Relaxed structures from a DFT study of the (012) twin boundary in monoclinic HfO2

They can include metastable forms and reference structures, such as a clean host or a free molecule. Learned potentials proposed many of the starting structures, and made any amorphous part.

One form of the boundary (52 Hf and 104 O atoms), relaxed in r2SCAN:
156
Lattice="5.1134 0 0 0.8713 11.6051 0 0 0 31.5281" pbc="T T T"
O 3.402 7.509 0.11
O 3.003 10.394 0.205
Hf 1.772 8.773 0.3
O 0.219 1.124 0.709
O 0.66 6.829 0.768
Hf 4.651 11.283 1.068
Hf 1.366 4.913 1.277
O 4.912 3.549 1.553
O 5.322 9.322 1.62
Hf 4.217 7.345 2.084
O 2.984 5.76 2.247
O 2.569 8.573 2.286
O 2.478 0.502 2.424
O 2.128 3.398 2.531
Hf 0.877 1.814 2.602
O 5.766 11.434 2.981
O 5.351 5.64 3.22
Hf 3.785 4.195 3.479
Hf 1.316 9.521 3.563
O 4.329 2.249 3.691
O 4.869 8.12 3.908
Hf 3.325 0.447 4.327
O 2.921 10.354 4.553
O 1.698 1.722 4.671
O 2.569 4.892 4.952
Hf 0.963 6.205 5.136
O 2.011 7.964 5.061
O 5.321 10.27 5.243
O 4.986 4.166 5.536
Hf 3.802 8.718 5.59
O 4.232 1.194 6.063
O 4.357 6.776 6.108
Hf 0.766 2.406 6.327
Hf 3.514 4.936 6.885
O 1.639 5.82 7.127
Hf 5.636 11.056 7.064
O 1.373 0.506 7.161
O 3.988 9.75 7.376
O 2.182 3.349 7.633
O 4.739 3.349 8.131
O 1.432 9.75 8.388
O 3.93 0.506 8.603
O 4.195 5.82 8.637
Hf 3.08 11.056 8.7
Hf 0.958 4.936 8.879
Hf 3.323 2.406 9.437
O 1.675 1.194 9.701
O 1.801 6.776 9.656
O 2.43 4.166 10.229
Hf 1.246 8.718 10.174
O 2.764 10.27 10.521
Hf 3.519 6.205 10.628
O 4.568 7.964 10.703
O 5.126 4.892 10.812
O 4.255 1.722 11.093
O 5.478 10.354 11.211
Hf 0.768 0.447 11.437
O 2.312 8.12 11.856
O 1.772 2.249 12.073
Hf 3.872 9.521 12.201
Hf 1.228 4.195 12.285
O 2.794 5.64 12.544
O 3.209 11.434 12.783
Hf 3.433 1.814 13.162
O 4.685 3.398 13.233
O 5.034 0.502 13.34
O 5.541 5.76 13.517
O 5.126 8.573 13.478
Hf 1.66 7.345 13.68
O 2.765 9.322 14.144
O 2.356 3.549 14.211
Hf 3.922 4.913 14.487
Hf 2.094 11.283 14.696
O 3.216 6.829 14.996
O 2.776 1.124 15.055
Hf 4.329 8.773 15.464
O 5.559 10.394 15.559
O 0.846 7.509 15.654
O 5.139 4.096 15.874
O 0.425 1.211 15.969
Hf 1.656 2.832 16.064
O 2.768 4.777 16.532
O 3.209 10.481 16.474
Hf 3.891 0.322 16.832
Hf 2.062 6.692 17.041
O 3.629 8.056 17.317
O 3.22 2.283 17.384
Hf 4.325 4.26 17.848
O 0.444 5.845 18.011
O 0.859 3.032 18.05
O 0.95 11.103 18.188
O 1.3 8.207 18.295
Hf 2.551 9.791 18.366
O 2.775 0.171 18.745
O 3.19 5.965 18.984
Hf 4.756 7.41 19.243
Hf 2.112 2.084 19.327
O 4.213 9.356 19.455
O 3.673 3.485 19.672
Hf 5.217 11.158 20.091
O 0.507 1.251 20.317
O 1.73 9.883 20.435
O 0.859 6.713 20.716
O 1.417 3.641 20.825
Hf 2.465 5.4 20.901
O 3.22 1.335 21.007
O 3.555 7.439 21.3
Hf 4.739 2.887 21.354
O 4.31 10.411 21.827
O 4.184 4.829 21.872
Hf 2.662 9.199 22.092
Hf 5.027 6.669 22.649
Hf 2.905 0.549 22.828
O 1.79 5.786 22.891
O 2.055 11.099 22.925
O 4.553 1.855 23.141
O 1.246 8.256 23.397
O 3.802 8.256 23.895
O 1.996 1.855 24.152
O 4.346 5.786 24.401
O 4.612 11.099 24.367
Hf 0.348 0.549 24.464
Hf 2.47 6.669 24.643
Hf 5.218 9.199 25.201
O 1.627 4.829 25.42
O 1.753 10.411 25.465
Hf 2.182 2.887 25.938
O 0.998 7.439 25.993
O 0.664 1.335 26.285
Hf 5.022 5.4 26.392
O 3.974 3.641 26.467
O 3.416 6.713 26.576
O 4.287 9.883 26.857
O 3.064 1.251 26.975
Hf 2.66 11.158 27.201
O 1.116 3.485 27.62
O 1.656 9.356 27.837
Hf 4.669 2.084 27.965
Hf 2.2 7.41 28.049
O 0.634 5.965 28.308
O 0.219 0.171 28.547
Hf 5.108 9.791 28.926
O 3.857 8.207 28.997
O 3.507 11.103 29.104
O 3.416 3.032 29.242
O 3.001 5.845 29.281
Hf 1.768 4.26 29.444
O 0.663 2.283 29.908
O 1.072 8.056 29.975
Hf 4.619 6.692 30.251
Hf 1.334 0.322 30.46
O 5.325 4.777 30.76
O 5.766 10.481 30.819
Hf 4.213 2.832 31.228
O 2.982 1.211 31.323
O 2.582 4.096 31.418

One form of the boundary (52 Hf and 104 O atoms), relaxed in r2SCAN:
156
Lattice="5.1134 0 0 0.8713 11.6051 0 1.0382 5.2668 31.016" pbc="T T T"
O 3.004 1.767 0.065
O 2.55 4.616 0.247
Hf 1.346 2.983 0.272
O 0.247 1.041 0.73
O 0.651 6.92 0.725
Hf 4.218 5.483 1.07
Hf 1.788 10.729 1.312
O 4.897 3.528 1.613
O 5.337 9.33 1.611
Hf 3.798 1.571 2.049
O 3.456 11.579 2.176
O 2.133 2.801 2.253
O 2.981 6.422 2.361
Hf 1.332 7.646 2.6
O 2.567 9.254 2.616
O 5.305 5.611 3.061
O 5.817 11.51 3.217
Hf 4.246 10.118 3.504
Hf 0.868 3.672 3.553
O 4.412 2.333 3.875
O 4.879 8.17 3.934
Hf 3.71 6.234 4.35
O 2.513 4.584 4.494
O 2.077 7.383 4.512
O 1.646 2.09 4.856
O 3.1 10.936 4.968
Hf 1.432 12.029 5.3
Hf 3.321 2.969 5.518
O 5.407 10.199 5.516
O 5.011 4.296 5.572
Hf 0.842 8.155 5.954
O 4.335 6.917 6.106
O 4.215 1.461 6.526
O 2.539 8.923 6.789
O 1.772 6.445 7.031
Hf 3.872 10.447 6.983
O 2.482 3.417 7.319
Hf 0.816 4.726 7.303
O 2.216 11.631 7.262
O 4.953 8.795 7.741
Hf 3.345 7.457 7.985
O 4.496 5.773 8.263
O 4.897 11.51 8.466
Hf 3.557 2.01 8.621
O 5.171 3.408 8.838
O 2.963 9.675 9.323
Hf 1.606 11.254 9.297
O 2.781 12.831 9.566
O 2.409 6.574 9.692
O 2.761 3.564 9.924
Hf 3.885 5.198 10.083
O 4.924 7.315 10.431
O 5.504 13.011 10.414
Hf 1.042 2.798 10.753
Hf 4.21 9.154 10.905
O 5.842 10.498 11.099
O 5.512 4.756 11.296
Hf 1.405 6.748 11.61
O 2.646 8.314 11.848
O 3.06 5.472 11.975
O 3.446 10.732 12.091
O 3.129 13.551 12.118
Hf 4.733 12.298 12.241
O 5 2.665 12.714
O 5.387 8.455 12.736
Hf 1.831 9.819 13.076
Hf 4.326 4.613 13.298
O 0.752 6.066 13.584
O 1.171 11.762 13.574
Hf 2.316 13.726 14.055
O 2.67 3.726 14.169
O 3.938 12.46 14.223
O 3.077 8.958 14.417
O 3.53 6.106 14.588
Hf 4.735 7.735 14.612
O 5.838 9.674 15.043
O 5.42 3.843 15.087
Hf 1.863 5.265 15.427
Hf 5.16 11.607 15.589
O 1.603 13.028 15.929
O 1.185 7.198 15.973
Hf 2.287 9.137 16.404
O 3.493 10.766 16.428
O 3.946 7.914 16.599
O 3.085 4.412 16.793
O 4.353 13.146 16.847
Hf 4.707 3.146 16.961
O 5.852 5.11 17.442
O 6.271 10.806 17.432
Hf 2.697 12.258 17.718
Hf 5.191 7.053 17.94
O 1.636 8.417 18.28
O 2.023 14.207 18.302
Hf 2.29 4.574 18.775
O 3.894 3.321 18.898
O 3.577 6.14 18.925
O 3.963 11.4 19.041
O 4.377 8.558 19.168
Hf 5.618 10.124 19.406
O 1.511 12.115 19.72
O 1.181 6.374 19.917
Hf 2.813 7.718 20.111
Hf 5.981 14.074 20.263
O 1.518 3.861 20.602
O 2.099 9.557 20.585
Hf 3.138 11.674 20.934
O 4.262 13.308 21.092
O 4.614 10.298 21.324
O 4.242 4.041 21.45
Hf 5.417 5.618 21.719
O 4.059 7.197 21.693
O 1.852 13.464 22.178
Hf 3.466 14.862 22.395
O 2.126 5.362 22.55
O 2.527 11.099 22.753
Hf 3.678 9.415 23.031
O 2.069 8.077 23.275
Hf 6.207 12.146 23.713
O 4.541 13.455 23.697
O 4.807 5.241 23.754
Hf 3.151 6.425 24.033
O 5.251 10.427 23.985
O 4.484 7.949 24.227
O 2.808 15.411 24.49
O 2.688 9.955 24.91
Hf 6.181 8.717 25.062
O 2.012 12.575 25.444
O 1.616 6.673 25.5
Hf 3.702 13.903 25.499
Hf 5.591 4.843 25.716
O 3.923 5.936 26.048
O 5.377 14.782 26.16
O 4.946 9.489 26.504
O 4.509 12.288 26.522
Hf 3.313 10.638 26.666
O 2.144 8.702 27.083
O 2.611 14.539 27.141
Hf 2.777 6.754 27.512
Hf 6.155 13.199 27.463
O 1.206 5.362 27.799
O 1.717 11.26 27.955
O 4.456 7.618 28.4
Hf 5.691 9.226 28.416
O 4.042 10.45 28.655
O 3.567 5.293 28.84
O 4.89 14.071 28.763
Hf 3.225 15.301 28.967
O 1.686 7.542 29.406
O 2.126 13.344 29.403
Hf 5.235 6.143 29.704
Hf 2.805 11.389 29.946
O 6.372 9.952 30.291
O 6.776 15.831 30.286
Hf 5.677 13.889 30.744
O 4.473 12.256 30.769
O 4.019 15.105 30.951

One form of the boundary (56 Hf and 112 O atoms), relaxed in r2SCAN:
168
Lattice="5.1134 0 0 0.8713 11.6051 0 -0.1779 -3.9132 33.5417" pbc="T T T"
O 0.858 7.604 0.083
O 5.549 10.422 0.217
Hf 4.319 8.808 0.319
O 2.795 1.114 0.704
O 3.212 6.865 0.699
Hf 2.095 11.292 1.08
Hf 3.887 4.909 1.246
O 2.331 3.48 1.606
O 2.731 9.343 1.669
O 5.548 5.774 2.117
Hf 1.632 7.417 2.063
O 5.096 8.627 2.273
O 5.1 0.537 2.448
Hf 3.47 1.778 2.608
O 4.686 3.407 2.554
O 2.355 -0.126 3.022
O 2.804 5.685 3.048
Hf 1.242 4.265 3.381
Hf 3.814 9.512 3.659
O 1.924 2.34 3.964
O 2.302 8.027 3.963
Hf 0.797 0.332 4.415
O 4.282 1.642 4.596
O 5.397 10.433 4.602
O 5.136 5.146 4.791
Hf 3.439 6.409 4.931
O 4.696 7.982 4.86
O 2.645 10.258 5.311
O 2.369 4.463 5.373
Hf 3.027 2.475 5.867
Hf 1.113 8.976 5.859
O 1.471 1.175 6.234
O 1.988 7.048 6.382
Hf 0.792 5.046 6.686
O 4.609 3.435 6.848
O 4.376 6.286 6.899
O 3.904 0.841 7.214
O 4.759 9.325 7.249
O 1.884 3.499 7.817
Hf 0.4 1.886 7.851
Hf 3.526 7.755 7.965
O 2.238 9.495 7.998
Hf 2.832 -0.63 8.197
O 1.799 1.015 9.049
O 2.097 7.165 9.223
O 4.125 4.927 9.451
Hf 2.964 3.409 9.605
O 4.631 7.62 9.61
O 4.616 2.114 9.655
O 4.719 10.359 9.718
Hf 1.162 8.87 10.011
O 1.316 -0.94 10.573
O 1.907 4.833 10.619
Hf 3.347 6.322 10.797
Hf 0.709 1.03 11.042
O 2.265 2.457 11.363
O 2.68 8.306 11.443
Hf 3.775 10.219 11.802
O 4.154 0.225 11.904
O 5.388 8.917 11.898
O 4.621 5.481 12.156
O 5.021 2.594 12.316
Hf 1.115 4.224 12.403
O 1.788 0.324 12.817
O 2.234 6.185 12.806
Hf 3.36 1.743 13.177
Hf 1.564 8.125 13.325
O 2.704 3.698 13.737
O 3.131 9.575 13.708
Hf 3.796 5.656 14.133
O 5.009 7.277 14.186
O 5.459 4.456 14.371
O 4.579 0.836 14.525
O 5.88 9.636 14.612
Hf 1.126 -0.357 14.728
O 2.227 1.578 15.125
O 2.663 7.348 15.14
Hf 4.231 8.762 15.497
Hf 1.573 3.535 15.697
O 2.697 -0.895 16.083
O 3.135 4.972 16.05
Hf 3.797 1.039 16.489
O 5.01 2.669 16.52
O 0.344 -0.171 16.702
O 5.463 7.863 16.84
O 0.796 5.022 17.021
Hf 2.01 6.653 17.052
O 2.671 2.72 17.492
O 3.109 8.587 17.459
Hf 4.234 4.157 17.844
Hf 1.576 -1.07 18.044
O 3.144 0.344 18.402
O 3.58 6.114 18.416
Hf 4.681 8.049 18.813
O -0.073 -1.944 18.93
O 1.228 6.856 19.017
O 0.348 3.236 19.171
O 0.797 0.415 19.355
Hf 2.011 2.036 19.409
O 2.675 -1.883 19.834
O 3.103 3.994 19.804
Hf 4.242 -0.433 20.216
Hf 2.447 5.949 20.365
O 3.572 1.507 20.736
O 4.019 7.368 20.725
Hf 4.691 3.468 21.139
O 0.786 5.098 21.225
O 1.186 2.21 21.385
O 0.419 -1.225 21.643
O 1.653 7.467 21.638
Hf 2.032 -2.527 21.74
O 3.126 -0.614 22.099
O 3.542 5.235 22.178
Hf 5.098 6.662 22.5
Hf 2.46 1.37 22.744
O 3.9 2.858 22.923
O 4.491 8.632 22.969
Hf 4.645 -1.178 23.531
O 1.088 -2.667 23.824
O 1.176 0.072 23.932
Hf 2.843 4.283 23.936
O 1.19 5.577 23.886
O 1.682 2.765 24.091
O 3.71 0.526 24.318
O 4.008 6.676 24.492
Hf 2.975 8.322 25.345
O 3.568 -1.803 25.544
Hf 2.281 -0.063 25.577
O 3.923 4.193 25.725
Hf 5.407 5.806 25.691
O 1.048 -1.633 26.293
O 1.902 6.851 26.328
O 1.43 1.406 26.642
O 1.197 4.257 26.693
Hf 5.015 2.646 26.855
O 3.819 0.643 27.159
O 4.336 6.517 27.307
Hf 4.694 -1.284 27.682
Hf 2.78 5.217 27.675
O 3.161 -2.567 28.23
O 3.438 3.229 28.168
Hf 2.368 1.283 28.611
O 1.11 -0.29 28.681
O 0.671 2.546 28.751
O 0.41 -2.742 28.94
O 1.525 6.05 28.946
Hf 5.009 7.36 29.127
O 3.504 -0.336 29.579
O 3.883 5.352 29.578
Hf 1.993 -1.82 29.883
Hf 4.565 3.427 30.161
O 3.002 2.007 30.493
O 3.452 7.818 30.52
Hf 2.337 5.914 30.933
O 1.12 4.285 30.987
O 0.707 7.155 31.094
O 0.711 -0.935 31.268
O 0.258 1.918 31.425
Hf 4.174 0.275 31.479
O 3.076 -1.651 31.873
O 3.475 4.212 31.936
Hf 1.92 2.783 32.296
Hf 3.712 -3.6 32.462
O 2.595 0.827 32.843
O 3.012 6.577 32.837
Hf 1.488 -1.116 33.223
O 0.258 -2.73 33.325
O 4.949 0.088 33.458

The cleaved cell (52 Hf and 104 O atoms), relaxed in r2SCAN:
156
Lattice="5.1134 0 0 0.8713 11.6051 0 0 0 44.5281" pbc="T T F"
O 5.377 9.45 7.007
O 4.853 3.408 7.059
O 4.363 6.222 7.419
Hf 0.709 5.014 7.649
O 4.852 0.742 7.842
Hf 4.393 10.933 7.822
O 1.874 6.826 7.988
O 2.302 1.035 8.101
Hf 3.618 2.554 8.342
Hf 1.187 8.619 8.539
O 2.442 4.282 8.693
O 2.737 10.09 8.816
Hf 3.452 6.279 9.201
O 5.074 4.88 9.5
O 4.693 7.899 9.509
O 5.344 10.426 9.549
Hf 0.906 0.535 9.643
O 4.674 2.08 9.91
O 2.093 2.259 10.412
O 2.315 7.994 10.357
Hf 3.815 9.422 10.724
Hf 1.234 4.092 10.919
O 3.266 11.397 11.143
O 2.755 5.536 11.156
O 5.119 0.385 11.696
Hf 3.566 1.723 11.74
O 4.823 3.297 12.048
O 5.147 8.631 12.028
O 5.499 5.728 12.076
Hf 1.616 7.298 12.207
O 2.755 9.302 12.624
O 2.38 3.464 12.747
Hf 3.898 4.891 13.068
Hf 2.077 11.246 13.121
O 2.775 1.016 13.541
O 3.191 6.834 13.522
Hf 4.318 8.764 13.991
O 5.578 10.374 14.076
O 0.817 7.483 14.189
O 0.382 1.2 14.386
O 5.181 4.165 14.47
Hf 1.608 2.798 14.584
O 3.219 10.434 14.988
O 2.777 4.767 15.053
Hf 3.886 0.284 15.333
Hf 2.045 6.677 15.573
O 3.191 2.254 15.865
O 3.622 8.021 15.851
Hf 4.323 4.255 16.388
O 0.825 2.963 16.568
O 0.464 5.816 16.598
O 0.958 11.103 16.701
O 1.285 8.196 16.816
Hf 2.548 9.772 16.88
O 2.775 0.149 17.254
O 3.19 5.939 17.52
Hf 2.105 2.05 17.84
Hf 4.747 7.393 17.782
O 4.208 9.344 17.972
O 3.665 3.438 18.187
Hf 5.212 11.138 18.608
O 0.511 1.224 18.855
O 1.723 9.864 18.953
O 1.405 3.626 19.334
O 0.86 6.721 19.259
Hf 2.447 5.385 19.431
O 3.217 1.304 19.523
O 3.55 7.424 19.824
Hf 4.731 2.863 19.871
O 4.3 10.388 20.346
O 4.174 4.812 20.385
Hf 2.647 9.179 20.612
Hf 5.015 6.654 21.179
Hf 2.895 0.525 21.345
O 1.778 5.764 21.42
O 2.044 11.077 21.445
O 4.54 1.835 21.66
O 1.236 8.237 21.926
O 3.793 8.232 22.422
O 1.986 1.832 22.672
O 4.334 5.762 22.927
O 4.602 11.077 22.886
Hf 0.337 0.53 22.982
Hf 2.46 6.645 23.173
Hf 5.211 9.178 23.722
O 1.614 4.805 23.938
O 1.744 10.393 23.984
Hf 2.168 2.867 24.457
O 0.983 7.413 24.519
O 0.646 1.317 24.805
Hf 5.013 5.374 24.919
O 3.96 3.616 24.98
O 3.397 6.675 25.11
O 4.276 9.866 25.377
O 3.043 1.233 25.507
Hf 2.646 11.135 25.721
O 1.098 3.476 26.135
O 1.643 9.334 26.352
Hf 4.654 2.07 26.482
Hf 2.185 7.388 26.58
O 0.618 5.943 26.84
O 0.202 0.151 27.068
Hf 5.098 9.771 27.444
O 3.851 8.185 27.51
O 3.485 11.067 27.626
O 3.406 3.04 27.753
O 2.972 5.84 27.841
Hf 1.743 4.247 27.969
O 0.646 2.272 28.416
O 1.063 8.05 28.499
Hf 4.604 6.691 28.789
Hf 1.319 0.309 28.974
O 5.298 4.768 29.299
O 5.747 10.46 29.344
Hf 4.191 2.824 29.738
O 2.983 1.188 29.799
O 2.538 4.048 29.944
O 3.412 7.55 30.17
O 2.973 10.396 30.276
Hf 1.754 8.759 30.364
O 0.206 1.122 30.737
O 0.652 6.835 30.809
Hf 4.644 11.267 31.097
Hf 1.343 4.918 31.329
O 4.879 3.526 31.621
O 5.302 9.312 31.702
O 2.996 5.752 32.198
Hf 4.221 7.365 32.16
O 2.502 0.565 32.423
O 2.542 8.556 32.365
Hf 0.857 1.814 32.621
O 2.103 3.407 32.609
O 5.773 11.442 33.01
O 5.303 5.693 33.232
Hf 3.792 4.227 33.495
Hf 1.341 9.537 33.655
O 4.362 2.279 33.828
O 4.873 8.14 34.045
Hf 3.338 0.46 34.326
O 3.017 10.383 34.527
O 1.628 1.606 34.647
O 2.475 5.104 34.808
Hf 0.824 6.418 35.216
O 1.981 8.133 35.161
O 5.433 10.418 35.408
O 4.861 4.228 35.625
Hf 3.777 8.835 35.771
O 3.827 1.235 36.214
Hf 0.771 2.386 36.234
O 4.269 6.899 36.295
Hf 3.155 5.056 36.66
O 1.637 6.172 37.016
O 2.18 3.39 37.129
Hf 5.312 11.29 37.168
O 0.899 0.809 37.521
O 3.973 9.81 37.492

The cleaved cell (52 Hf and 104 O atoms), relaxed in r2SCAN:
156
Lattice="5.1134 0 0 0.8713 11.6051 0 0 0 44.5281" pbc="T T F"
O 2.366 9.307 6.898
Hf 3.406 10.871 7.274
O 4.7 3.393 7.4
O 4.029 6.208 7.414
O 2.262 1.282 7.486
O 5.209 10.381 7.462
Hf 0.467 5.182 7.774
O 1.55 6.953 8.175
Hf 3.223 2.679 8.453
Hf 1.165 9.001 8.524
O 2.192 4.42 8.904
O 2.745 10.57 9.129
Hf 3.252 6.542 9.231
O 4.475 8.191 9.301
O 4.896 5.148 9.635
O 4.285 1.61 9.753
O 5.564 10.385 10.12
Hf 0.741 0.421 10.175
O 1.884 2.311 10.385
O 2.224 8.177 10.394
Hf 3.852 9.521 10.799
Hf 1.166 4.291 10.913
O 2.683 5.739 11.235
O 3.215 11.486 11.488
Hf 3.382 1.813 11.802
O 4.613 3.42 11.78
O 5.095 0.661 12.043
O 5.008 8.51 12.108
O 5.501 5.757 12.247
Hf 1.617 7.398 12.27
O 2.259 3.497 12.747
O 2.686 9.323 12.752
Hf 3.838 4.929 13.08
Hf 2.081 11.272 13.377
O 3.162 6.838 13.646
O 2.759 1.156 13.71
Hf 4.273 8.76 14.081
O 5.481 10.421 14.133
O 0.82 7.572 14.284
O 5.036 4.025 14.463
O 0.421 1.181 14.676
Hf 1.601 2.836 14.686
O 2.691 4.756 15.107
O 3.159 10.471 15.101
Hf 3.848 0.319 15.47
Hf 2.012 6.692 15.642
O 3.58 8.057 15.948
O 3.168 2.277 16.026
Hf 4.259 4.242 16.45
O 5.481 5.841 16.571
O 0.819 3.057 16.674
O 0.89 11.05 16.81
O 1.261 8.178 16.936
Hf 2.508 9.765 17.003
O 2.726 0.152 17.37
O 3.132 5.936 17.584
Hf 2.061 2.074 17.948
Hf 4.706 7.383 17.85
O 4.167 9.329 18.093
O 3.62 3.482 18.295
Hf 5.168 11.132 18.716
O 0.446 1.234 18.914
O 1.687 9.864 19.061
O 0.798 6.66 19.321
O 1.369 3.613 19.454
Hf 2.422 5.373 19.511
O 3.164 1.318 19.627
O 3.501 7.407 19.917
Hf 4.687 2.868 19.971
O 4.133 4.801 20.501
O 4.267 10.391 20.454
Hf 2.621 9.174 20.716
Hf 4.98 6.637 21.265
Hf 2.858 0.529 21.448
O 1.742 5.764 21.506
O 2.008 11.08 21.54
O 4.509 1.833 21.755
O 1.197 8.233 22.012
O 3.754 8.233 22.516
O 1.952 1.833 22.773
O 4.299 5.764 23.022
O 4.565 11.08 22.988
Hf 0.301 0.529 23.08
Hf 2.423 6.637 23.264
Hf 5.178 9.174 23.812
O 1.576 4.801 24.027
O 1.711 10.391 24.074
Hf 2.131 2.868 24.557
O 0.944 7.407 24.611
O 0.607 1.318 24.901
Hf 4.978 5.373 25.017
O 3.926 3.613 25.074
O 3.355 6.66 25.207
O 4.244 9.864 25.467
O 3.002 1.234 25.614
Hf 2.611 11.132 25.813
O 1.063 3.482 26.233
O 1.61 9.329 26.435
Hf 4.618 2.074 26.58
Hf 2.149 7.383 26.678
O 0.575 5.936 26.944
O 0.169 0.152 27.158
Hf 5.064 9.765 27.525
O 3.818 8.178 27.592
O 3.447 11.05 27.718
O 3.376 3.057 27.854
O 2.924 5.841 27.958
Hf 1.703 4.242 28.078
O 0.611 2.277 28.502
O 1.024 8.057 28.58
Hf 4.569 6.692 28.887
Hf 1.292 0.319 29.058
O 5.247 4.756 29.421
O 5.715 10.471 29.427
Hf 4.157 2.836 29.842
O 2.977 1.181 29.852
O 2.479 4.025 30.065
O 3.377 7.572 30.244
Hf 1.716 8.76 30.447
O 2.925 10.421 30.395
O 0.202 1.156 30.818
O 0.605 6.838 30.882
Hf 4.638 11.272 31.151
Hf 1.282 4.929 31.448
O 4.816 3.497 31.781
O 5.243 9.323 31.776
O 2.944 5.757 32.281
Hf 4.173 7.398 32.258
O 2.451 8.51 32.42
O 2.539 0.661 32.485
Hf 0.825 1.813 32.726
O 2.057 3.42 32.748
O 5.772 11.486 33.04
O 5.24 5.739 33.293
Hf 3.723 4.291 33.615
Hf 1.295 9.521 33.729
O 4.441 2.311 34.143
O 4.781 8.177 34.134
Hf 3.298 0.421 34.353
O 3.007 10.385 34.408
O 1.728 1.61 34.775
O 2.34 5.148 34.893
O 1.919 8.191 35.227
Hf 0.695 6.542 35.297
O 5.302 10.57 35.399
O 4.749 4.42 35.624
Hf 3.722 9.001 36.004
Hf 0.666 2.679 36.075
O 4.107 6.953 36.354
Hf 3.024 5.182 36.754
O 4.818 1.282 37.042
O 2.143 3.393 37.129
O 1.472 6.208 37.114
O 2.653 10.381 37.066
Hf 0.85 10.871 37.254
O 4.923 9.307 37.63
